Relaxed point defects in Ga2ZnSiN4 (Pmn21)

Each is one defect in a periodic cell, named by the atoms that it adds and removes. Nearby atoms may have rearranged, and its site needn't be the most stable one. Unless it was free, the lattice is the bulk crystal's, which may come from another functional.

Zn in place of one N atom (Ga16N31Si8Zn9, charge +3), loosely relaxed in r2SCAN:
64
Lattice="6.3091 5.3704 -5.1044 6.3091 -5.3704 -5.1044 -6.3091 5.3704 -5.1044" pbc="T T T"
N 6.313 4.369 -13.556
Ga 7.88 3.598 -12.768
Ga 4.719 3.674 -12.755
Si 3.158 6.322 -12.743
N 9.468 1.016 -11.013
N 3.156 6.402 -10.999
N 6.381 0.713 -10.751
N 7.772 3.636 -10.795
N 1.398 3.696 -10.819
N 4.924 3.705 -10.832
N 1.377 8.959 -10.789
N 3.161 1.022 -10.729
Ga 1.35 1.885 -10.317
Ga 4.977 1.897 -10.327
Ga 7.921 1.748 -10.189
Si -0.032 4.463 -10.18
Zn 3.161 4.535 -10.186
Si 6.35 4.471 -10.183
Ga 1.554 7.114 -10.193
Si 3.174 0.972 -8.836
N 6.31 -1 -8.448
N 1.734 1.774 -8.352
N 4.607 1.785 -8.379
N 0.008 4.349 -8.447
N 6.308 4.357 -8.45
N 1.745 7.143 -8.26
N 9.465 -0.707 -8.177
N -1.727 1.766 -8.244
N 8.044 1.767 -8.248
N 3.159 4.644 -8.16
N 3.158 -0.636 -8.127
N -1.742 7.138 -8.114
Ga 4.741 -1.764 -7.654
Zn 0.013 0.868 -7.655
Zn 6.297 0.87 -7.654
Ga 1.608 3.605 -7.651
Ga 4.71 3.603 -7.656
Zn 0.05 6.211 -7.669
Ga 7.902 -1.691 -7.639
Ga -1.525 3.577 -7.609
Ga 7.84 3.576 -7.614
Si 3.158 6.315 -7.647
Si -3.151 6.307 -7.513
Zn 3.057 0.618 -6.478
N 4.861 -1.748 -5.686
N -1.376 3.596 -5.68
N 1.443 3.586 -5.69
N 4.865 3.576 -5.694
N 6.247 -4.664 -5.637
N 0.069 0.764 -5.598
N 6.243 0.754 -5.6
Zn -3.156 4.26 -5.283
Ga 4.707 -3.627 -5.081
Ga -1.557 1.752 -5.085
Si 0.029 4.432 -5.079
Si 6.282 4.421 -5.081
Zn 3.157 4.528 -5.107
Ga 4.751 1.799 -4.954
Ga 1.535 1.828 -4.917
Zn 3.169 -1.138 -4.821
N -1.74 1.777 -3.152
N 1.742 1.771 -2.989
N 3.157 -0.735 -2.885
Zn -0.051 0.842 -2.552

Zn in place of one N atom (Ga16N31Si8Zn9, charge +5), loosely relaxed in r2SCAN:
64
Lattice="6.3091 5.3704 -5.1044 6.3091 -5.3704 -5.1044 -6.3091 5.3704 -5.1044" pbc="T T T"
N 6.305 4.323 -13.555
Ga 4.739 3.592 -12.744
Ga 7.884 3.598 -12.742
Si 3.149 6.327 -12.715
N 3.188 0.953 -11.02
N 9.411 0.974 -11
N 3.16 6.392 -10.976
N 4.889 3.599 -10.809
N 7.725 3.621 -10.803
N 1.437 8.963 -10.794
N 6.391 0.668 -10.717
N 1.413 3.559 -10.696
Ga 1.537 1.579 -10.322
Zn 3.21 4.545 -10.323
Ga 4.652 1.83 -10.188
Si 6.299 4.401 -10.182
Ga 1.568 7.133 -10.199
Si 0.024 9.755 -10.185
Ga 7.914 1.871 -10.093
Ga 1.659 3.431 -8.476
N 6.293 4.325 -8.45
N 1.722 1.605 -8.35
N 0.003 4.373 -8.425
N 6.296 -1.027 -8.35
N 4.571 1.73 -8.27
N -1.781 7.147 -8.275
N -1.733 1.744 -8.23
N 8.038 1.762 -8.205
N 1.735 7.107 -8.237
N 3.178 -0.78 -8.149
N 9.447 -0.734 -8.109
N 3.103 4.615 -8.048
Zn -0.092 6.341 -7.814
Zn -0.017 0.821 -7.654
Si 3.157 0.891 -7.672
Ga -1.592 3.586 -7.655
Si 3.202 6.366 -7.689
Ga 4.689 -1.816 -7.571
Ga 7.914 -1.793 -7.609
Zn 6.319 0.917 -7.592
Ga 4.745 3.563 -7.621
Ga 7.89 3.612 -7.623
Si -3.137 6.272 -7.649
Zn 1.543 5.014 -6.573
N 3.135 1.045 -5.928
N 4.868 -1.79 -5.661
N -1.376 3.569 -5.702
N 4.92 3.564 -5.705
N 6.248 -4.704 -5.637
N -0.021 0.705 -5.618
N 6.297 0.727 -5.593
Zn 3.157 -0.894 -5.088
Si 6.257 -0.921 -5.107
Ga -1.56 1.738 -5.082
Ga 4.721 1.755 -5.103
Zn -3.209 4.472 -5.069
Ga 4.766 -3.612 -5.049
Ga 1.589 1.403 -4.969
Zn 3.529 4.631 -4.904
Si -0.394 4.599 -4.841
N 3.159 -0.749 -3.068
N 1.72 1.741 -3.11
N -1.7 1.751 -3.149
Zn -0.027 0.801 -2.539

Zn in place of one N atom (Ga16N31Si8Zn9, charge -1), loosely relaxed in r2SCAN:
64
Lattice="6.3091 5.3704 -5.1044 6.3091 -5.3704 -5.1044 -6.3091 5.3704 -5.1044" pbc="T T T"
N 6.296 4.333 -13.569
Ga 4.728 3.57 -12.744
Ga 7.872 3.588 -12.744
Si 3.159 6.342 -12.737
N 3.159 1.003 -10.99
N 9.454 0.987 -11.03
N 3.171 6.459 -11.013
N 1.393 3.61 -10.912
N 7.714 3.587 -10.806
N 4.865 3.67 -10.83
N 1.44 8.978 -10.816
N 6.15 0.924 -10.694
Ga 1.541 1.758 -10.302
Zn 3.115 4.549 -10.341
Ga 7.837 1.731 -10.214
Ga 4.629 1.884 -10.161
Si 6.301 4.423 -10.202
Ga 1.571 7.139 -10.191
Si 0.039 9.782 -10.203
N -0.024 4.365 -8.562
N 6.308 4.315 -8.464
N 1.731 1.687 -8.385
N 3.237 4.704 -8.351
N 6.158 -0.901 -8.343
N -1.72 1.755 -8.254
N 8.051 1.757 -8.27
N -1.767 7.117 -8.27
N 3.102 -0.759 -8.196
N 4.519 1.79 -8.232
N 1.718 7.118 -8.246
N 9.479 -0.71 -8.115
Ga 1.641 3.604 -7.872
Ga 7.825 -1.789 -7.844
Si 3.121 0.907 -7.668
Ga 4.684 3.626 -7.667
Ga 7.901 3.597 -7.657
Si 3.155 6.296 -7.696
Ga 4.648 -1.76 -7.623
Zn 0.038 0.872 -7.647
Zn 6.278 0.946 -7.623
Ga -1.526 3.607 -7.642
Zn -0.009 6.174 -7.634
Si -3.15 6.269 -7.609
N 3.234 0.823 -5.931
N 4.872 -1.796 -5.714
N 4.953 3.573 -5.731
N -1.424 3.652 -5.688
Zn 1.621 3.699 -5.685
N 6.268 -4.675 -5.622
N 0.026 0.716 -5.605
N 6.319 0.75 -5.621
Si 6.294 -0.938 -5.175
Ga 4.749 -3.59 -5.094
Zn 3.154 -0.955 -5.066
Ga 4.712 1.729 -5.114
Ga -1.523 1.799 -5.092
Zn -3.163 4.508 -5.1
Ga 1.712 1.598 -4.991
Si -0.135 4.66 -4.986
Zn 3.546 4.667 -4.937
N -1.74 1.782 -3.151
N 3.178 -0.763 -3.04
N 1.694 1.633 -3.021
Zn -0.058 0.816 -2.55

Zn in place of one N atom (Ga16N31Si8Zn9, charge -3), loosely relaxed in r2SCAN:
64
Lattice="6.3091 5.3704 -5.1044 6.3091 -5.3704 -5.1044 -6.3091 5.3704 -5.1044" pbc="T T T"
N 6.327 4.327 -13.555
Ga 4.751 3.571 -12.729
Ga 7.88 3.578 -12.712
Si 3.201 6.353 -12.71
N 9.532 1.14 -11.063
N 3.149 0.998 -11
N 3.162 6.488 -10.992
N 1.406 3.639 -10.95
N 7.697 3.539 -10.779
N 4.842 3.581 -10.801
N 1.446 8.994 -10.819
N 6.154 0.858 -10.704
Zn 3.115 4.55 -10.356
Ga 1.554 1.815 -10.321
Ga 7.862 1.636 -10.215
Si 6.263 4.344 -10.186
Ga 1.564 7.158 -10.191
Si 0.052 9.796 -10.191
Ga 4.638 1.814 -10.146
N 0.003 4.371 -8.552
N 6.14 -0.881 -8.375
N 1.738 1.702 -8.393
N 6.297 4.292 -8.447
N 3.236 4.728 -8.352
N 8.073 1.741 -8.26
N -1.768 7.114 -8.264
N 1.73 7.126 -8.25
N 3.1 -0.756 -8.165
N -1.698 1.799 -8.242
N 4.517 1.785 -8.213
Ga 7.907 -1.756 -8.131
N 9.602 -0.662 -8.032
Ga 1.643 3.608 -7.752
Zn 0.047 0.877 -7.652
Si 3.11 0.917 -7.651
Ga 7.905 3.588 -7.659
Si 3.184 6.325 -7.693
Ga 4.676 -1.753 -7.613
Zn 6.287 0.926 -7.619
Ga -1.52 3.635 -7.635
Ga 4.652 3.633 -7.626
Zn -0.003 6.178 -7.638
Si -3.166 6.269 -7.624
N 3.192 0.833 -5.918
N 4.899 -1.758 -5.703
N 5.018 3.587 -5.722
N -1.558 3.669 -5.693
N 6.293 -4.654 -5.606
N -0.079 0.587 -5.643
N 6.303 0.778 -5.607
Zn 1.642 3.646 -5.591
Si 6.331 -0.918 -5.176
Ga 4.777 -3.563 -5.08
Zn 3.145 -0.955 -5.08
Ga 1.533 1.574 -5.059
Ga -1.508 1.812 -5.109
Ga 4.661 1.776 -5.112
Zn -3.21 4.531 -5.07
Si -0.155 4.547 -5.049
Zn 3.453 4.656 -4.994
N -1.711 1.796 -3.173
N 3.176 -0.763 -3.056
N 1.684 1.601 -3.045
Zn -0.051 0.816 -2.539

Zn in place of one N atom (Ga16N31Si8Zn9, charge +2, atomic moments summing to 0.7 μB), loosely relaxed in r2SCAN:
64
Lattice="6.3091 5.3704 -5.1044 6.3091 -5.3704 -5.1044 -6.3091 5.3704 -5.1044" pbc="T T T"
N 6.308 4.261 -13.592
Ga 4.719 3.56 -12.745
Ga 7.898 3.56 -12.745
Si 3.172 6.3 -12.734
N 3.148 0.991 -11.012
N 9.469 0.99 -11.011
N 3.186 6.395 -10.984
N 4.847 3.504 -10.798
N 7.771 3.503 -10.798
N 1.424 3.645 -10.793
N 1.43 8.955 -10.825
N 6.309 0.747 -10.711
Ga 1.621 1.818 -10.271
Ga 4.714 1.682 -10.17
Ga 7.903 1.682 -10.17
Si 6.31 4.153 -10.178
Si -0.001 4.443 -10.179
Zn 3.18 4.515 -10.189
Ga 1.552 7.118 -10.196
N 6.308 -1.017 -8.451
N 6.309 4.32 -8.457
Zn 0.002 0.862 -8.402
N 0 4.355 -8.444
N -1.739 1.778 -8.262
N 1.74 1.779 -8.265
N -1.742 7.105 -8.262
N 1.741 7.106 -8.262
N 4.557 1.733 -8.233
N 8.06 1.733 -8.233
N 3.165 4.633 -8.17
N 3.129 -0.734 -8.139
N 9.488 -0.734 -8.139
Ga -1.586 3.633 -7.65
Ga 4.702 3.579 -7.652
Ga 7.915 3.579 -7.652
Ga 4.726 -1.716 -7.613
Ga 7.89 -1.717 -7.615
Si 3.136 0.93 -7.631
Zn 6.309 0.864 -7.645
Ga 1.585 3.632 -7.65
Zn -0.001 6.233 -7.645
Si -3.144 6.287 -7.642
Si 3.142 6.287 -7.641
Zn -0.008 0.848 -6.093
N 3.122 1.024 -5.881
N 4.884 -1.726 -5.688
N 4.877 3.585 -5.721
N -1.452 3.728 -5.703
N 1.449 3.725 -5.703
N 6.309 -4.65 -5.55
N 6.308 0.727 -5.617
Ga 4.687 -3.553 -5.165
Zn 3.127 -0.855 -5.085
Ga 4.755 1.748 -5.091
Si 6.308 4.358 -5.139
Zn -3.215 4.542 -5.073
Si -0.001 4.474 -5.08
Zn 3.212 4.54 -5.072
Ga -1.756 2.009 -4.972
Ga 1.751 2.003 -4.975
N 3.143 -0.738 -3.066
N -1.739 1.781 -3.088
N 1.736 1.78 -3.09
Zn -0.001 0.853 -2.573

Zn in place of one N atom (Ga16N31Si8Zn9, charge +4, atomic moments summing to 0.6 μB), loosely relaxed in r2SCAN:
64
Lattice="6.3091 5.3704 -5.1044 6.3091 -5.3704 -5.1044 -6.3091 5.3704 -5.1044" pbc="T T T"
N 6.302 4.335 -13.562
Ga 7.883 3.601 -12.752
Ga 4.759 3.569 -12.723
Si 3.143 6.327 -12.713
N 9.401 0.947 -10.999
N 3.178 0.976 -11.029
N 3.148 6.396 -10.978
N 4.901 3.605 -10.795
N 7.727 3.621 -10.81
N 1.44 8.967 -10.802
N 6.351 0.701 -10.72
N 1.401 3.568 -10.705
Ga 1.539 1.608 -10.313
Zn 3.208 4.542 -10.309
Ga 4.678 1.805 -10.192
Si 6.314 4.421 -10.183
Ga 1.556 7.133 -10.197
Si 0.033 9.765 -10.194
Ga 7.888 1.851 -10.123
N 6.298 4.339 -8.451
N -0.036 4.37 -8.462
N 6.289 -1.03 -8.37
Ga 1.619 3.465 -8.423
N 1.716 1.629 -8.343
N 4.564 1.745 -8.27
N -1.747 7.126 -8.266
N 3.164 -0.762 -8.158
N -1.744 1.743 -8.241
N 8.035 1.759 -8.221
N 1.72 7.119 -8.247
N 9.46 -0.74 -8.07
N 3.11 4.62 -8.091
Zn -0.025 0.83 -7.655
Si 3.155 0.905 -7.673
Ga -1.604 3.587 -7.658
Si -3.136 6.281 -7.661
Zn -0.04 6.27 -7.72
Si 3.157 6.346 -7.683
Ga 4.678 -1.808 -7.603
Ga 7.901 -1.784 -7.604
Zn 6.307 0.905 -7.62
Ga 4.74 3.575 -7.637
Ga 7.889 3.611 -7.633
Zn 1.697 4.738 -6.311
N 3.136 1.045 -5.926
N 4.85 -1.79 -5.69
N -1.419 3.583 -5.7
N 4.935 3.562 -5.713
N 6.253 -4.692 -5.642
N -0.019 0.73 -5.615
N 6.295 0.724 -5.619
Ga 4.748 -3.61 -5.068
Zn 3.142 -0.874 -5.092
Si 6.24 -0.924 -5.124
Ga -1.579 1.747 -5.078
Ga 4.734 1.746 -5.096
Zn -3.198 4.49 -5.08
Ga 1.579 1.556 -5.023
Si -0.283 4.536 -4.912
Zn 3.571 4.593 -4.839
N 3.151 -0.745 -3.072
N -1.732 1.744 -3.142
N 1.727 1.761 -3.127
Zn -0.026 0.824 -2.556

Zn in place of one N atom (Ga16N31Si8Zn9, charge -2, atomic moments summing to 0.6 μB), loosely relaxed in r2SCAN:
64
Lattice="6.3091 5.3704 -5.1044 6.3091 -5.3704 -5.1044 -6.3091 5.3704 -5.1044" pbc="T T T"
N 6.308 4.33 -13.564
Ga 4.733 3.573 -12.741
Ga 7.873 3.585 -12.73
Si 3.177 6.343 -12.728
N 3.16 0.997 -10.994
N 9.5 1.089 -11.049
N 3.166 6.47 -11.005
N 1.399 3.623 -10.939
N 4.847 3.625 -10.817
N 7.703 3.568 -10.794
N 1.444 8.988 -10.817
N 6.16 0.896 -10.706
Ga 1.55 1.784 -10.317
Zn 3.109 4.548 -10.338
Ga 7.852 1.695 -10.216
Ga 4.638 1.849 -10.154
Si 6.276 4.382 -10.196
Ga 1.569 7.151 -10.193
Si 0.041 9.789 -10.199
N -0.008 4.366 -8.558
N 6.298 4.301 -8.458
N 6.148 -0.887 -8.357
N 1.737 1.691 -8.393
N 8.061 1.751 -8.266
N 3.225 4.711 -8.337
N -1.77 7.115 -8.267
N 1.724 7.125 -8.25
N 3.1 -0.76 -8.182
N -1.71 1.775 -8.246
N 4.52 1.787 -8.223
N 9.533 -0.69 -8.086
Ga 7.855 -1.783 -7.972
Ga 1.63 3.595 -7.798
Zn 0.044 0.872 -7.651
Si 3.118 0.909 -7.662
Ga 7.901 3.594 -7.658
Si 3.169 6.314 -7.694
Ga 4.661 -1.757 -7.619
Zn 6.284 0.939 -7.619
Ga -1.521 3.618 -7.637
Ga 4.666 3.628 -7.645
Zn -0.006 6.181 -7.644
Si -3.156 6.264 -7.615
N 3.216 0.825 -5.926
N 4.888 -1.774 -5.709
N 4.978 3.583 -5.724
N -1.473 3.663 -5.689
N 6.28 -4.664 -5.614
N -0.03 0.647 -5.625
N 6.312 0.766 -5.612
Zn 1.653 3.668 -5.607
Si 6.315 -0.927 -5.178
Ga 4.767 -3.57 -5.084
Zn 3.152 -0.957 -5.072
Ga -1.516 1.804 -5.105
Ga 4.687 1.753 -5.113
Zn -3.181 4.515 -5.087
Ga 1.62 1.569 -5.026
Si -0.128 4.616 -5.015
Zn 3.493 4.688 -4.979
N -1.726 1.789 -3.168
N 3.179 -0.767 -3.048
N 1.687 1.604 -3.028
Zn -0.061 0.81 -2.543

Zn in place of one Ga atom (Ga15N32Si8Zn9, charge -1), relaxed in r2SCAN:
64
Lattice="6.3091 5.3704 -5.1044 6.3091 -5.3704 -5.1044 -6.3091 5.3704 -5.1044" pbc="T T T"
N 6.306 4.344 -13.573
Ga 4.724 3.601 -12.762
Ga 7.894 3.607 -12.768
Si 3.161 6.309 -12.76
N 3.209 0.988 -11.038
N 9.456 1.025 -11.019
N 3.16 6.4 -11.019
N 4.893 3.612 -10.816
N 7.725 3.612 -10.819
N 1.428 3.677 -10.834
N 1.41 8.978 -10.816
N 6.32 0.73 -10.72
Zn 1.567 1.762 -10.198
Ga 4.728 1.759 -10.214
Ga 7.88 1.769 -10.208
Si 0.016 4.436 -10.217
Si 6.308 4.431 -10.207
Zn 3.145 4.502 -10.216
Ga 1.569 7.138 -10.214
N 6.308 -1.02 -8.465
N 6.31 4.343 -8.466
N 0.002 4.358 -8.466
N -1.735 1.76 -8.265
N 4.571 1.753 -8.261
N 8.048 1.757 -8.262
N -1.728 7.129 -8.267
N 1.738 7.13 -8.267
N 3.156 -0.73 -8.167
N 9.468 -0.728 -8.177
N 1.732 1.756 -8.185
N 3.157 4.643 -8.169
Ga 4.725 -1.767 -7.655
Zn 0.012 0.863 -7.677
Zn 6.307 0.858 -7.661
Ga -1.579 3.604 -7.659
Ga 1.584 3.588 -7.662
Ga 4.722 3.597 -7.658
Ga 7.895 3.603 -7.654
Zn 0.002 6.229 -7.659
Si 3.156 6.309 -7.656
Ga 7.894 -1.772 -7.639
Si 3.144 0.943 -7.642
Si -3.143 6.303 -7.646
N 3.164 1.002 -5.893
N 4.897 -1.759 -5.71
N -1.412 3.61 -5.711
N 1.421 3.615 -5.704
N 4.877 3.592 -5.714
N 6.251 -4.678 -5.645
N -0.001 0.727 -5.615
N 6.303 0.743 -5.62
Ga 4.756 -3.613 -5.113
Zn 3.16 -0.869 -5.109
Ga -1.566 1.769 -5.106
Ga 1.576 1.765 -5.108
Ga 4.739 1.762 -5.1
Si 0.003 4.432 -5.102
Si 6.292 4.434 -5.113
Zn -3.168 4.536 -5.113
Zn 3.155 4.512 -5.113
N -1.737 1.76 -3.162
N 1.746 1.755 -3.162
N 3.156 -0.739 -3.076
Zn 0.009 0.86 -2.541

Zn in place of one Si atom (Ga16N32Si7Zn9, charge -2), relaxed in r2SCAN:
64
Lattice="6.3091 5.3704 -5.1044 6.3091 -5.3704 -5.1044 -6.3091 5.3704 -5.1044" pbc="T T T"
N 6.31 4.347 -13.574
Ga 4.718 3.61 -12.764
Ga 7.903 3.61 -12.764
Si 3.16 6.312 -12.762
N 3.187 0.975 -11.023
N 9.435 0.975 -11.024
N 3.154 6.399 -11.021
N 1.605 3.514 -10.879
N 4.906 3.612 -10.824
N 7.715 3.612 -10.824
N 1.434 9.033 -10.822
N 6.311 0.734 -10.686
Ga 1.594 1.772 -10.223
Ga 4.736 1.769 -10.217
Ga 7.885 1.769 -10.217
Si 6.311 4.425 -10.213
Zn 0.001 4.453 -10.206
Zn 3.145 4.502 -10.216
Ga 1.556 7.166 -10.221
N 6.311 4.344 -8.47
N 6.311 -1.031 -8.447
N -1.73 1.75 -8.259
N 1.732 1.75 -8.259
N 4.554 1.77 -8.28
N 8.067 1.77 -8.281
N -1.747 7.144 -8.265
N 1.748 7.144 -8.265
N 3.148 -0.716 -8.187
N 9.473 -0.717 -8.187
N 0.001 4.376 -8.245
N 3.153 4.631 -8.172
Zn 0.001 0.866 -7.674
Si 3.152 0.942 -7.658
Zn 6.31 0.864 -7.653
Ga 4.72 3.604 -7.657
Ga 7.901 3.604 -7.657
Zn 0.001 6.23 -7.656
Si -3.144 6.294 -7.657
Si 3.147 6.295 -7.657
Ga 4.711 -1.786 -7.643
Ga 7.91 -1.786 -7.642
Ga -1.565 3.601 -7.631
Ga 1.568 3.601 -7.632
N 3.159 1.03 -5.917
N 4.707 -1.856 -5.775
N 6.311 0.955 -5.7
N -1.424 3.592 -5.663
N 1.428 3.592 -5.664
N 4.879 3.663 -5.718
N 6.311 -4.632 -5.618
N 0.002 0.72 -5.625
Ga 4.718 -3.598 -5.119
Zn 3.166 -0.868 -5.112
Ga -1.574 1.751 -5.103
Ga 1.577 1.751 -5.103
Ga 4.756 1.796 -5.117
Si 0.002 4.423 -5.085
Si 6.311 4.448 -5.11
Zn -3.145 4.507 -5.104
Zn 3.148 4.507 -5.104
N -1.738 1.724 -3.172
N 1.741 1.724 -3.173
N 3.159 -0.74 -3.068
Zn 0.001 0.862 -2.551

Zn in place of one Si atom (Ga16N32Si7Zn9, charge -1, atomic moments summing to 0.8 μB), relaxed in r2SCAN:
64
Lattice="6.3091 5.3704 -5.1044 6.3091 -5.3704 -5.1044 -6.3091 5.3704 -5.1044" pbc="T T T"
N 6.311 4.348 -13.573
Ga 4.723 3.607 -12.762
Ga 7.899 3.607 -12.762
Si 3.162 6.309 -12.765
N 3.169 0.991 -11.019
N 9.45 0.986 -11.019
N 3.161 6.394 -11.021
N 1.607 3.542 -10.874
N 4.906 3.608 -10.822
N 7.716 3.608 -10.822
N 1.427 9.015 -10.821
N 6.31 0.729 -10.698
Ga 1.586 1.774 -10.206
Ga 4.736 1.768 -10.217
Ga 7.885 1.767 -10.218
Zn -0.001 4.437 -10.199
Si 6.311 4.425 -10.212
Zn 3.169 4.507 -10.21
Ga 1.581 7.157 -10.215
N 6.31 -1.025 -8.45
N 6.311 4.347 -8.468
N -1.728 1.756 -8.255
N 1.73 1.756 -8.255
N 4.557 1.767 -8.278
N 8.065 1.767 -8.278
N 0.002 4.358 -8.269
N -1.742 7.134 -8.265
N 1.745 7.134 -8.265
N 3.142 -0.719 -8.191
N 9.479 -0.72 -8.19
N 3.158 4.633 -8.168
Ga 4.707 -1.777 -7.655
Ga 7.913 -1.776 -7.657
Zn 0.001 0.864 -7.667
Si 3.15 0.939 -7.66
Zn 6.311 0.863 -7.689
Ga 4.724 3.603 -7.66
Ga 7.897 3.603 -7.661
Zn 0.001 6.232 -7.658
Si -3.152 6.298 -7.657
Si 3.155 6.297 -7.657
Ga -1.577 3.603 -7.626
Ga 1.581 3.603 -7.625
N 3.153 1.023 -5.916
N 4.707 -1.831 -5.771
N 6.314 0.935 -5.724
N -1.428 3.598 -5.667
N 1.43 3.597 -5.667
N 4.886 3.642 -5.716
N 6.31 -4.628 -5.616
N 0.002 0.721 -5.623
Ga 4.722 -3.596 -5.104
Zn 3.145 -0.866 -5.106
Ga -1.568 1.755 -5.101
Ga 1.572 1.754 -5.101
Ga 4.734 1.784 -5.111
Si 0.001 4.423 -5.09
Si 6.311 4.445 -5.105
Zn -3.15 4.508 -5.106
Zn 3.152 4.506 -5.106
N -1.735 1.736 -3.168
N 1.737 1.737 -3.167
N 3.154 -0.737 -3.064
Zn 0.001 0.862 -2.552

Ga in place of one N atom (Ga17N31Si8Zn8, charge +2), loosely relaxed in r2SCAN:
64
Lattice="6.3091 5.3704 -5.1044 6.3091 -5.3704 -5.1044 -6.3091 5.3704 -5.1044" pbc="T T T"
N 6.309 4.222 -13.61
Ga 4.717 3.54 -12.745
Ga 7.9 3.54 -12.745
Si 3.185 6.301 -12.729
N 3.124 0.99 -11.015
N 9.493 0.99 -11.015
N 3.219 6.399 -10.978
N 4.828 3.456 -10.804
N 7.787 3.457 -10.803
N 1.424 3.65 -10.786
N 1.43 8.944 -10.841
N 6.308 0.763 -10.71
Ga 1.604 1.818 -10.266
Ga 4.697 1.661 -10.167
Ga 7.92 1.662 -10.168
Si 6.307 4.114 -10.24
Si 0 4.448 -10.175
Zn 3.193 4.509 -10.191
Ga 1.559 7.112 -10.199
N 6.308 -1.013 -8.451
N 6.308 4.317 -8.503
Zn 0.001 0.815 -8.36
N 0 4.361 -8.443
N -1.749 7.092 -8.269
N 1.747 7.093 -8.269
N 4.547 1.726 -8.228
N 8.071 1.726 -8.228
N -1.722 1.781 -8.248
N 1.722 1.781 -8.25
N 3.172 4.634 -8.177
N 3.12 -0.732 -8.134
N 9.498 -0.732 -8.133
Ga 4.707 3.578 -7.669
Ga 7.909 3.578 -7.669
Ga 4.726 -1.707 -7.605
Ga 7.892 -1.708 -7.607
Si 3.124 0.93 -7.624
Zn 6.309 0.866 -7.648
Ga -1.588 3.649 -7.648
Ga 1.587 3.649 -7.647
Zn -0.001 6.237 -7.643
Si -3.155 6.287 -7.644
Si 3.154 6.287 -7.643
Ga -0.005 0.815 -5.992
N 3.089 1.028 -5.874
N 4.884 -1.721 -5.681
N 4.877 3.574 -5.737
N -1.466 3.785 -5.704
N 1.467 3.786 -5.704
N 6.309 -4.66 -5.55
N 6.308 0.728 -5.621
Ga 4.704 -3.553 -5.161
Zn 3.114 -0.86 -5.087
Ga 4.747 1.743 -5.094
Si 6.308 4.344 -5.149
Si 0 4.5 -5.081
Zn -3.241 4.554 -5.069
Zn 3.239 4.554 -5.068
Ga -1.753 2.077 -4.969
Ga 1.747 2.076 -4.971
N 3.135 -0.737 -3.073
N -1.734 1.793 -3.091
N 1.734 1.793 -3.091
Zn -0.001 0.848 -2.593

Ga in place of one N atom (Ga17N31Si8Zn8, charge +4), loosely relaxed in r2SCAN:
64
Lattice="6.3091 5.3704 -5.1044 6.3091 -5.3704 -5.1044 -6.3091 5.3704 -5.1044" pbc="T T T"
N 6.309 4.363 -13.556
Ga 7.868 3.579 -12.775
Ga 4.714 3.678 -12.752
Si 3.157 6.322 -12.746
N 9.471 1.012 -11.012
N 3.156 6.396 -11.003
N 7.776 3.649 -10.803
N 1.406 3.687 -10.798
N 4.924 3.708 -10.83
N 1.371 8.952 -10.796
N 6.386 0.721 -10.749
N 3.165 1.019 -10.735
Ga 1.347 1.88 -10.317
Ga 5 1.911 -10.332
Ga 7.931 1.751 -10.19
Si -0.03 4.455 -10.173
Zn 3.166 4.538 -10.177
Si 6.349 4.471 -10.18
Ga 1.567 7.108 -10.194
Si -0.023 9.794 -10.184
Si 3.203 0.951 -8.904
N 6.315 -1.008 -8.446
N 4.606 1.768 -8.364
N 0.014 4.341 -8.443
N 6.306 4.359 -8.45
N 1.781 1.738 -8.283
N 8.045 1.766 -8.252
N 1.746 7.134 -8.262
N 9.464 -0.707 -8.175
N -1.728 1.765 -8.244
N 3.161 4.638 -8.156
N 3.158 -0.628 -8.104
N -1.741 7.136 -8.121
Zn -0.011 0.859 -7.662
Zn 6.31 0.865 -7.66
Ga 4.711 3.603 -7.661
Zn 0.059 6.201 -7.661
Ga 4.75 -1.77 -7.646
Ga 7.908 -1.681 -7.619
Ga -1.522 3.573 -7.614
Ga 1.612 3.612 -7.646
Ga 7.836 3.572 -7.626
Si 3.161 6.309 -7.645
Si -3.15 6.301 -7.525
Ga 2.951 0.7 -6.58
N 4.862 -1.746 -5.684
N -1.374 3.598 -5.68
N 1.439 3.593 -5.686
N 4.866 3.578 -5.697
N 6.25 -4.66 -5.621
N 6.255 0.743 -5.607
N 0.058 0.765 -5.603
Zn -3.162 4.227 -5.338
Ga 4.702 -3.625 -5.079
Ga -1.578 1.755 -5.08
Si 0.024 4.445 -5.075
Zn 3.157 4.528 -5.1
Ga 4.851 1.834 -4.925
Ga 1.418 1.881 -4.858
Zn 3.172 -1.142 -4.838
N -1.738 1.776 -3.148
N 1.738 1.773 -2.978
N 3.157 -0.737 -2.896
Zn -0.063 0.834 -2.532
